Relaxed surfaces of Cs2Hg3C22 (P-1)

Miller indices refer to the conventional cell with roughly a = 8.3 Å, b = 8.3 Å, c = 12.9 Å, alpha = 87.3°, beta = 77.6°, gamma = 62.3°. A slab's termination, or an adsorbate's site, needn't be the most stable one. Unless it was free, the lattice is the bulk crystal's, which may come from another functional.

A (113) slab (132 C, 12 Cs and 18 Hg atoms), relaxed in r2SCAN with the first 60 atoms held:
162
Lattice="8.5632 0 0 2.0981 23.0294 0 0 0 27.9766" pbc="T T F"
Cs 5.206 10.869 12.035
C 2.512 16.74 12.069
C 3.939 16.735 12.074
C 6.793 16.732 12.077
C 8.22 16.743 12.066
Cs 9.808 22.606 12.108
C 1.82 5.718 12.44
C 4.675 5.726 12.428
C 6.102 5.721 12.435
C 8.955 5.714 12.445
C 1.798 17.774 12.746
C 8.936 17.775 12.744
Cs 1.256 11.909 12.757
C 4.654 17.768 12.752
C 6.079 17.769 12.751
Hg 4.685 1.091 13.167
C 2.534 6.717 13.164
C 3.962 6.723 13.155
C 6.816 6.721 13.158
C 8.243 6.717 13.165
C 2.513 18.793 13.444
C 8.223 18.791 13.449
C 3.94 18.787 13.454
C 6.796 18.789 13.451
Hg 1.563 1.796 13.675
C 6.103 7.746 13.85
C 1.82 7.729 13.871
C 4.675 7.744 13.851
C 8.959 7.728 13.873
Hg 6.836 13.608 13.912
Hg 3.922 13.931 14.107
C 8.938 19.81 14.148
C 10.363 19.811 14.146
C 4.655 19.793 14.169
C 6.083 19.795 14.167
Hg 7.097 2.714 14.343
C 2.535 8.748 14.57
C 8.245 8.746 14.575
C 3.962 8.75 14.568
C 6.818 8.752 14.565
Hg 3.976 3.418 14.852
C 2.515 20.822 14.854
C 3.942 20.818 14.861
C 6.796 20.816 14.863
C 8.225 20.822 14.855
C 1.822 9.764 15.275
C 4.679 9.77 15.267
C 6.104 9.771 15.267
C 8.96 9.765 15.273
Cs 9.502 15.63 15.261
C 4.657 21.818 15.584
C 6.083 21.813 15.591
C 8.939 21.821 15.579
C 10.366 21.825 15.574
Cs 0.95 4.933 15.911
C 3.965 10.807 15.941
C 6.819 10.804 15.945
C 8.246 10.799 15.95
C 2.538 10.796 15.953
Cs 5.553 16.671 15.983
Hg 5.386 8.479 7.529
Cs 3.539 5.336 8.274
Cs 5.369 16.857 8.27
Hg 3.172 9.749 8.517
Hg 7.545 9.793 8.497
Hg 2.67 19.668 8.631
Hg 8.109 19.664 8.559
C 3.858 22.437 8.742
C 8.134 22.447 8.733
C 6.838 22.457 8.708
C 2.557 22.434 8.754
Hg 1.015 7.943 8.933
C 4.681 11.455 8.908
C 6.046 11.457 8.916
C 3.955 0.527 9.143
C 6.825 0.524 9.144
C 8.238 0.524 9.142
C 2.539 0.521 9.154
C 1.77 11.321 9.225
C 8.963 11.321 9.233
C 3.947 12.528 9.493
C 6.783 12.521 9.513
C 2.501 12.487 9.583
C 8.229 12.481 9.603
C 0.392 1.631 9.691
C 1.821 1.626 9.703
C 4.675 1.627 9.698
C 6.105 1.628 9.694
C 1.798 13.608 10.106
C 4.649 13.621 10.071
C 6.08 13.617 10.081
C 8.932 13.603 10.118
C 2.536 2.699 10.317
C 3.959 2.694 10.322
C 6.819 2.698 10.319
C 8.241 2.701 10.315
C 2.511 14.682 10.721
C 3.936 14.68 10.72
C 6.795 14.677 10.727
C 8.219 14.678 10.73
Cs 5.433 20.764 10.942
C 0.393 3.735 10.984
C 1.818 3.737 10.98
C 4.677 3.727 10.994
C 6.103 3.73 10.99
C 1.796 15.714 11.388
C 4.652 15.709 11.391
C 6.079 15.707 11.393
C 8.935 15.714 11.389
C 2.534 4.737 11.698
C 3.96 4.736 11.699
C 6.817 4.734 11.701
C 8.241 4.732 11.702
C 2.518 22.816 16.303
C 3.945 22.813 16.309
C 6.795 22.806 16.318
C 8.222 22.809 16.311
C 1.822 11.824 16.629
C 4.681 11.827 16.626
C 6.106 11.825 16.631
C 8.961 11.824 16.632
C 2.563 0.793 17.012
C 3.982 0.787 17.021
C 6.841 0.786 17.015
C 8.265 0.794 17.007
C 8.243 12.85 17.31
C 2.54 12.862 17.287
C 3.966 12.867 17.279
C 6.821 12.853 17.303
Hg 9.625 18.63 17.323
C 0.419 1.829 17.689
C 1.848 1.834 17.687
C 4.695 1.824 17.701
C 6.125 1.818 17.698
C 1.824 13.913 17.942
C 4.681 13.923 17.93
C 6.109 13.905 17.961
C 8.956 13.899 17.967
C 2.549 2.884 18.343
C 3.981 2.88 18.341
C 6.849 2.864 18.331
C 8.27 2.872 18.344
C 2.532 15.012 18.512
C 3.978 14.997 18.547
C 6.807 14.97 18.596
C 8.25 14.988 18.556
C 1.78 3.929 18.948
C 4.774 3.905 18.93
C 6.085 3.902 18.917
C 0.444 3.935 18.953
C 1.792 16.133 18.979
C 8.988 16.122 18.998
C 4.707 16.064 19.157
C 6.074 16.053 19.172
Hg 3.119 17.825 19.448
Cs 9.695 21.464 19.439
Hg 7.652 17.799 19.5
Hg 3.271 5.603 19.774
Hg 5.391 19.236 19.84
Cs 7.13 6.288 20.498
Hg 3.499 8.506 20.511
Cs 3.412 12.483 20.585

A (321) slab (176 C, 16 Cs and 24 Hg atoms), relaxed in r2SCAN with the first 84 atoms held:
216
Lattice="14.2888 0 0 3.6173 19.8945 0 0 0 27.7152" pbc="T T F"
C 4.071 1.321 11.848
C 5.233 8.78 11.841
C 5.834 12.505 11.8
C 7.089 17.488 11.889
C 5.854 10.048 12.049
C 5.263 6.318 12.071
C 7.107 15.032 12.143
C 7.705 18.758 12.108
Hg 11.816 2.187 12.152
C 5.302 3.856 12.282
C 5.884 7.587 12.279
C 7.738 16.296 12.33
C 7.111 12.577 12.429
C 5.337 1.395 12.507
C 5.907 5.128 12.519
Cs 15.385 18.551 12.468
Cs 13.765 7.868 12.559
C 7.751 13.841 12.597
C 5.942 2.667 12.745
C 7.123 10.122 12.697
C 8.977 18.831 12.747
Hg 13.717 4.337 12.874
C 7.156 7.661 12.919
C 7.754 11.386 12.884
C 5.981 0.206 12.956
C 9.007 16.37 12.978
C 7.772 8.93 13.138
C 7.173 5.203 13.179
C 9.027 13.913 13.226
C 9.628 17.639 13.186
Cs 16.202 14.564 13.269
C 7.194 2.744 13.425
C 7.801 6.469 13.37
C 9.65 15.18 13.427
Hg 15.99 10.954 13.476
C 9.034 11.458 13.507
C 7.233 0.283 13.637
Hg 14.456 1.259 13.567
C 7.817 4.012 13.63
C 9.668 12.722 13.684
C 9.049 9.003 13.768
C 10.892 17.715 13.844
C 7.84 1.554 13.871
C 9.682 10.266 13.947
C 9.063 6.546 14.031
C 10.914 15.256 14.085
Hg 4.275 18.009 14.148
C 11.498 18.985 14.078
C 9.697 7.81 14.209
Hg 2.741 8.314 14.24
C 9.081 4.088 14.288
C 10.93 12.799 14.345
C 11.537 16.524 14.291
Cs 2.529 4.705 14.447
C 9.103 1.63 14.529
C 9.704 5.355 14.489
C 11.558 14.065 14.537
C 10.959 10.338 14.577
C 9.724 2.899 14.737
C 10.978 7.882 14.832
C 11.575 11.608 14.797
Hg 5.015 14.932 14.841
C 12.751 19.062 14.76
C 9.754 0.437 14.968
C 11.608 9.146 15.019
C 12.79 16.601 14.971
C 10.981 5.427 15.118
Cs 3.346 0.718 15.248
Cs 4.966 11.401 15.156
C 12.824 14.14 15.196
C 13.395 17.873 15.208
C 11.621 6.691 15.286
C 10.993 2.972 15.385
C 12.848 11.681 15.436
C 13.429 15.412 15.433
C 11.027 0.511 15.607
C 11.624 4.236 15.572
C 13.468 12.951 15.644
Hg 6.915 17.081 15.563
C 12.877 9.22 15.666
C 11.643 1.78 15.826
C 12.897 6.763 15.915
C 13.498 10.489 15.874
C 14.66 17.948 15.867
Hg 10.695 8.556 6.446
Cs 12.139 12.444 6.393
Cs 10.032 2.138 6.836
C 12.02 3.441 8.607
Hg 13.366 15.266 8.631
Hg 11.525 6.786 8.69
Hg 13.442 17.957 8.676
C 12.595 4.559 8.781
C 11.865 0.941 8.885
C 13.625 12.133 8.904
C 12.541 2.15 8.973
Hg 11.391 9.833 9.049
C 14.254 13.313 9.07
C 13.653 9.681 9.169
C 15.525 18.401 9.23
C 13.882 4.764 9.331
C 13.745 7.206 9.259
C 14.308 10.917 9.276
Hg 9.74 12.452 9.312
C 16.163 19.655 9.291
C 14.35 8.475 9.439
C 13.891 2.279 9.524
C 14.466 6.05 9.555
Cs 8.042 8.166 9.636
C 15.466 15.955 9.607
C 16.158 17.203 9.629
C 14.523 3.548 9.692
C 15.551 13.478 9.671
Cs 9.819 16.675 9.674
C 15.643 11.01 9.801
C 17.507 19.727 9.825
C 16.173 14.778 9.868
C 0.254 1.09 9.953
C 15.704 8.552 9.953
C 16.243 12.289 10.019
C 1.488 6.093 10.128
C 3.231 17.269 10.107
Hg 9.603 0.697 10.216
C 2.037 9.817 10.159
C 3.879 18.533 10.236
C 1.529 3.62 10.307
C 2.098 7.36 10.33
C 3.247 14.813 10.341
C 1.55 1.163 10.55
C 2.144 4.892 10.519
C 3.892 16.076 10.499
C 3.27 12.356 10.589
C 2.173 2.433 10.737
C 3.91 13.623 10.741
C 3.326 9.892 10.763
C 5.181 18.604 10.811
C 3.376 7.433 10.955
C 3.933 11.165 10.98
C 5.807 19.871 10.992
C 5.195 16.147 11.071
C 3.414 4.968 11.157
C 3.981 8.703 11.174
C 5.825 17.412 11.244
Hg 10.884 5.299 11.263
C 5.2 13.695 11.345
C 3.437 2.51 11.392
C 4.017 6.24 11.39
C 5.838 14.956 11.509
C 3.454 0.053 11.648
C 4.058 3.776 11.597
C 5.212 11.239 11.606
Cs 12.546 12.216 11.676
C 13.52 8.029 16.102
C 14.677 15.491 16.116
C 15.278 19.215 16.073
C 12.892 4.313 16.21
C 14.72 13.029 16.319
C 15.301 16.756 16.32
C 13.533 5.574 16.37
C 12.905 1.857 16.483
C 14.759 10.566 16.524
C 15.325 14.298 16.551
C 13.534 3.125 16.655
C 14.811 8.101 16.702
C 15.369 11.835 16.741
C 16.544 19.29 16.73
C 13.549 0.668 16.914
C 15.424 9.374 16.904
C 14.832 5.646 16.952
C 16.574 16.83 16.961
C 15.483 6.91 17.071
C 14.838 3.199 17.224
Cs 8.045 6.339 17.206
C 16.608 14.373 17.172
C 17.195 18.102 17.153
C 1.208 4.457 17.354
C 2.45 9.443 17.447
C 2.363 11.909 17.358
C 2.946 15.64 17.37
C 0.57 0.739 17.476
C 2.554 6.971 17.527
C 1.21 2.004 17.618
C 2.982 13.176 17.559
C 3.178 8.246 17.685
C 3.048 10.708 17.703
C 4.232 18.166 17.695
C 2.589 4.491 17.777
C 3.269 5.777 17.798
C 4.872 19.437 17.835
C 4.275 15.682 17.924
Cs 9.936 17.391 17.89
Cs 10.649 11.61 18.02
C 4.931 16.979 18.028
Cs 9.185 1.994 18.143
C 2.568 2.078 18.101
C 3.269 3.32 18.12
C 4.671 5.934 18.084
C 4.552 8.339 18.106
C 4.31 13.245 18.126
C 5.306 7.107 18.237
C 4.39 10.777 18.245
Hg 5.571 3.911 18.322
C 4.951 14.513 18.282
C 6.325 17.129 18.34
C 6.238 19.517 18.293
C 3.219 0.872 18.437
C 5.13 9.574 18.425
C 6.995 18.299 18.432
C 4.97 12.041 18.465
Hg 7.23 15.149 18.521
Hg 5.37 1.204 18.73
Hg 7.408 9.548 18.708
Hg 11.229 7.761 18.844
Hg 7.108 12.509 18.852
Hg 13.971 18.129 19.113
Hg 8.782 7.816 20.748
Cs 4.987 7.766 21.159

A (322) slab (176 C, 16 Cs and 24 Hg atoms), relaxed in r2SCAN with the first 82 atoms held:
216
Lattice="15.0239 0 0 -3.4659 19.3929 0 0 0 26.7956" pbc="T T F"
C 8.241 7.81 11.418
C 11.083 8.053 11.433
C 12.505 8.163 11.471
C 0.324 8.382 11.557
C 1.744 8.484 11.624
C 4.583 8.691 11.744
Hg 7.683 18.391 11.693
C 6.006 8.806 11.768
Cs 3.425 18.693 11.779
C 8.848 9.022 11.856
C 10.271 9.146 11.86
C 13.114 9.376 11.911
C -0.489 9.482 11.964
C 2.353 9.7 12.053
C 3.773 9.802 12.119
C 6.615 10.021 12.208
C 8.036 10.126 12.261
C 10.879 10.356 12.312
C 12.302 10.48 12.316
Cs 2.701 0.809 12.393
C 0.12 10.696 12.405
C 1.543 10.812 12.428
Hg 13.467 1.111 12.48
C 4.382 11.019 12.548
C 5.802 11.12 12.616
C 8.645 11.34 12.701
C 10.067 11.45 12.74
Cs 9.723 2.152 12.806
C 12.909 11.692 12.754
C -0.691 11.805 12.789
C 2.151 12.029 12.858
C 3.572 12.133 12.915
Hg 5.831 2.53 12.99
C 6.411 12.332 13.063
C 7.832 12.442 13.106
C 10.676 12.664 13.175
C 12.098 12.786 13.183
C -0.082 13.023 13.216
Hg 0.562 3.413 13.325
C 1.341 13.135 13.251
C 4.18 13.346 13.359
C 5.601 13.443 13.437
Hg 12.686 3.982 13.47
C 8.441 13.653 13.544
C 9.864 13.765 13.58
C -2.316 14.002 13.613
C -0.894 14.125 13.621
C 1.949 14.347 13.69
C 3.37 14.456 13.733
Hg 7.416 4.866 13.806
C 6.21 14.656 13.88
C 7.63 14.759 13.938
Cs 3.525 5.243 13.99
C 10.473 14.984 14.006
C 11.896 15.096 14.042
C -0.286 15.339 14.056
C 1.137 15.449 14.094
C 3.979 15.668 14.18
C 5.399 15.77 14.247
Hg -0.22 6.284 14.316
Cs 10.546 6.586 14.403
C 8.239 15.977 14.367
C 9.661 16.092 14.391
C -2.52 16.308 14.479
C -1.097 16.432 14.483
C 1.745 16.662 14.535
C 3.167 16.768 14.588
C 6.009 16.986 14.677
C 7.428 17.088 14.742
C 10.27 17.307 14.831
C 11.691 17.412 14.884
C -0.49 17.642 14.936
C 0.933 17.766 14.94
Cs 6.356 8.095 15.016
C 3.775 17.982 15.028
Hg 2.099 8.397 15.103
C 5.198 18.098 15.052
C 8.037 18.305 15.171
C 9.457 18.406 15.239
C -2.724 18.626 15.325
C -1.301 18.736 15.363
C 1.541 18.978 15.377
Hg 1.53 7.92 8.099
Cs 5.569 8.041 8.272
Hg 9.219 9.708 8.428
Hg 8.758 16.331 8.679
Hg 6.537 11.767 8.84
Hg 5.007 17.196 8.753
C 9.098 18.502 8.788
C 1.964 18.672 8.822
C 3.337 18.798 8.78
C 6.407 19.058 8.843
C 7.835 19.277 8.841
C 13.689 0.04 8.92
Cs -1.591 10.245 8.884
Hg 6.416 14.751 8.925
C -2.371 18.421 8.865
C -1.087 18.526 8.879
C 0.135 0.073 8.969
C 3.144 0.317 9.044
C 7.474 0.647 9.012
C 11.706 1.228 9.044
Hg 0.714 16.727 9.034
C 4.592 0.416 9.051
C 8.969 0.765 9.051
C 13.096 1.325 9.092
C 0.847 1.348 9.237
Hg -1.054 14.312 9.249
C 2.297 1.452 9.272
C 10.872 2.287 9.346
C 5.206 1.667 9.354
C 6.648 1.78 9.351
C 9.469 2.088 9.351
C 13.727 2.51 9.418
C 0.112 2.548 9.505
C 2.943 2.7 9.623
C 4.374 2.798 9.686
C 7.227 3.042 9.733
C 8.646 3.187 9.716
C 11.487 3.508 9.722
C 12.907 3.62 9.749
C 0.733 3.759 9.896
Cs 9.929 13.019 9.891
C 2.151 3.838 9.974
C 4.984 4.026 10.091
C 6.411 4.141 10.114
C 9.249 4.423 10.113
C 10.668 4.578 10.124
Cs 2.944 13.885 10.093
C 13.524 4.809 10.177
C -0.077 4.883 10.245
C 2.761 5.048 10.413
C 4.181 5.145 10.473
C 7.017 5.371 10.541
C 8.435 5.505 10.546
C 11.284 5.779 10.558
C 12.705 5.895 10.579
C 0.533 6.08 10.701
C 1.95 6.163 10.794
C 4.787 6.354 10.932
C 6.209 6.461 10.982
C 9.049 6.719 10.985
C 10.467 6.855 10.984
C 13.322 7.085 11.038
C -0.283 7.185 11.085
C 2.558 7.373 11.249
C 3.974 7.471 11.315
Cs 11.241 16.998 11.254
C 6.821 7.689 11.398
C 2.96 19.1 15.398
C 10.689 0.022 15.547
Cs -1.46 9.791 15.541
C 5.807 19.318 15.48
C 13.53 0.21 15.711
C 14.949 0.31 15.758
C 2.781 0.54 15.812
C 4.198 0.676 15.811
C 7.038 0.934 15.813
C 8.46 1.041 15.863
C 11.297 1.232 16.002
C 12.714 1.315 16.095
C 0.542 1.5 16.217
C 1.963 1.616 16.237
C 4.812 1.89 16.25
C 6.231 2.025 16.255
C 9.066 2.251 16.323
C 10.486 2.348 16.383
C 13.324 2.512 16.551
C -0.277 2.586 16.618
C 2.579 2.818 16.672
C 3.999 2.973 16.682
C 6.836 3.254 16.681
C 8.263 3.369 16.705
Cs 6.838 12.904 16.703
C 11.096 3.557 16.822
C 12.515 3.636 16.9
Cs -0.148 13.769 16.905
C 0.34 3.776 17.047
C 1.76 3.888 17.073
C 4.601 4.209 17.08
C 6.021 4.354 17.063
C 8.874 4.598 17.11
C 10.304 4.695 17.173
C 13.135 4.847 17.29
C -0.48 4.885 17.378
C 2.376 5.108 17.45
C 3.778 5.308 17.444
C 6.599 5.616 17.445
C 8.041 5.728 17.442
C 10.95 5.943 17.524
Hg 10.835 12.477 17.546
C 12.4 6.047 17.559
C 0.151 6.071 17.704
C 4.278 6.63 17.744
C 8.655 6.979 17.745
C 1.541 6.167 17.752
C 5.774 6.748 17.784
C 10.103 7.079 17.752
C 13.112 7.322 17.826
Hg 9.068 10.061 17.761
C -0.441 7.356 17.876
C 10.869 8.263 17.917
C 12.152 8.368 17.931
Hg 3.366 12.038 17.87
Cs 11.373 16.544 17.911
C 1.947 7.511 17.954
C 3.375 7.73 17.953
C 6.444 7.99 18.016
C 7.818 8.116 17.974
C 0.683 8.287 18.008
Hg 4.775 9.593 18.043
Hg 3.245 15.021 17.956
Hg 1.023 10.457 18.117
Hg 0.563 17.08 18.367
Cs 4.213 18.748 18.523
Hg 8.251 18.868 18.697

A (120) slab (132 C, 12 Cs and 18 Hg atoms), relaxed in r2SCAN with the first 58 atoms held:
162
Lattice="12.9189 0 0 3.1777 14.2995 0 0 0 28.6473" pbc="T T F"
C 7.643 8.422 12.067
C 11.079 2.855 12.183
C 5.791 10.578 12.327
C 9.227 5.011 12.443
C 4.861 11.654 12.448
C 8.316 6.099 12.593
C 15.897 13.786 12.651
C 11.781 0.554 12.757
C 6.482 8.272 12.883
C 9.919 2.706 13.002
Cs 12.247 8.709 13.044
C 5.557 9.351 13.014
C 8.996 3.785 13.134
Cs 4.941 0.281 13.212
Hg 14.161 5.622 13.193
C 3.692 11.497 13.248
C 15.668 12.562 13.347
C 7.173 5.961 13.439
Hg 9.717 11.362 13.539
C 10.627 0.41 13.586
Hg 2.564 2.811 13.627
C 6.248 7.043 13.57
C 9.693 1.482 13.7
C 4.395 9.199 13.827
C 3.457 10.266 13.932
C 7.852 3.646 13.976
C 6.941 4.735 14.127
C 14.494 12.399 14.139
C 13.571 13.479 14.274
C 5.08 6.887 14.374
C 8.533 1.332 14.521
C 4.158 7.967 14.508
C 7.622 2.421 14.671
C 2.276 10.1 14.715
C 14.257 11.167 14.821
C 5.781 4.585 14.947
Hg 12.91 3.256 15.02
C 4.847 5.657 15.061
Hg 8.935 9.004 15.109
C 12.404 13.323 15.078
C 8.301 0.105 15.208
C 2.984 7.805 15.3
Cs 10.533 5.786 15.436
C 2.041 8.87 15.4
Hg 1.313 0.445 15.454
C 6.479 2.281 15.514
C 5.555 3.361 15.645
C 13.095 11.015 15.633
Cs 6.405 11.657 15.603
C 12.17 12.094 15.764
C 3.694 5.512 15.89
C 2.755 6.58 15.996
C 10.336 14.267 16.054
C 6.247 1.055 16.204
C 13.791 8.713 16.199
C 12.861 9.788 16.32
C 4.395 3.211 16.465
C 11.009 11.944 16.581
Hg 14.357 8.575 5.699
Cs 4.294 6.131 6.22
Hg 12.801 13.468 7.528
Hg 3.325 9.396 7.978
Cs 10.764 2.998 8.126
Hg 6.424 3.813 8.109
Hg 13.422 10.188 8.093
Hg 7.354 1.31 8.457
C 4.22 3.86 8.715
C 3.315 4.838 8.718
C 14.255 6.966 8.844
C 10.915 12.574 8.887
C 13.386 7.933 8.965
C 10.048 13.576 9.056
C 4.971 1.509 9.206
C 4.01 2.535 9.264
C 2.046 4.625 9.338
C 11.542 10.224 9.303
C 14.016 5.682 9.409
C 10.615 11.273 9.391
C 4.647 0.25 9.743
C 12.156 7.857 9.667
C 8.771 13.451 9.67
C 11.226 8.964 9.812
C 2.726 2.323 9.888
C 1.761 3.373 9.944
C 12.786 5.506 10.117
C 9.373 11.092 10.08
C 11.862 6.593 10.247
C 8.454 12.18 10.209
C 3.384 0.008 10.382
C 2.435 1.063 10.473
C 9.998 8.748 10.516
C 13.446 3.18 10.639
C 12.511 4.25 10.744
Cs 4.135 6.982 10.735
C 9.08 9.828 10.658
C 7.224 11.985 10.912
Cs 13.239 12.7 10.869
C 10.655 6.413 11.004
C 6.283 13.048 10.998
C 9.729 7.491 11.131
C 1.21 0.873 11.186
C 13.185 1.934 11.278
C 7.886 9.657 11.414
C 11.321 4.088 11.515
C 6.968 10.739 11.546
C 10.4 5.17 11.646
C 5.095 12.882 11.765
C 8.558 7.337 11.927
C 4.148 13.943 11.858
C 12.003 1.776 12.058
C 3.472 4.291 16.59
C 10.094 13.029 16.72
C 1.585 6.423 16.79
C 13.557 7.484 16.882
C 5.074 0.897 17.001
C 4.153 1.979 17.133
C 11.684 9.627 17.102
C 10.766 10.709 17.233
C 2.289 4.133 17.369
C 1.345 5.193 17.461
C 8.923 12.875 17.516
C 12.368 7.318 17.649
C 7.997 13.953 17.644
C 11.428 8.381 17.736
Cs 5.413 7.666 17.778
C 2.963 1.816 17.903
Cs 14.517 13.384 17.912
C 2.028 2.886 18.008
C 9.572 10.538 17.989
C 8.654 11.619 18.132
C 13.039 5.004 18.174
C 12.09 6.059 18.265
C 10.198 8.186 18.439
C 6.79 13.773 18.4
C 2.688 0.561 18.53
C 9.279 9.274 18.567
C 0.794 2.694 18.704
C 12.748 3.744 18.76
C 7.426 11.402 18.835
C 10.827 5.817 18.905
C 9.881 6.915 18.977
C 6.496 12.509 18.98
C 1.458 0.385 19.239
C 0.509 1.441 19.309
C 8.037 9.093 19.256
C 7.11 10.142 19.344
C 11.464 3.532 19.383
C 10.503 4.557 19.441
C 8.604 6.79 19.591
C 5.266 12.433 19.682
C 7.736 7.793 19.76
C 4.397 13.4 19.803
C 12.159 1.228 19.929
C 11.254 2.207 19.932
Hg 8.12 4.757 20.19
Hg 9.05 2.253 20.538
Cs 4.71 3.069 20.522
Hg 5.23 10.178 20.555
Hg 15.327 10.97 20.669
Hg 5.85 6.898 21.12
Cs 14.358 14.236 22.428
Hg 4.295 11.791 22.949
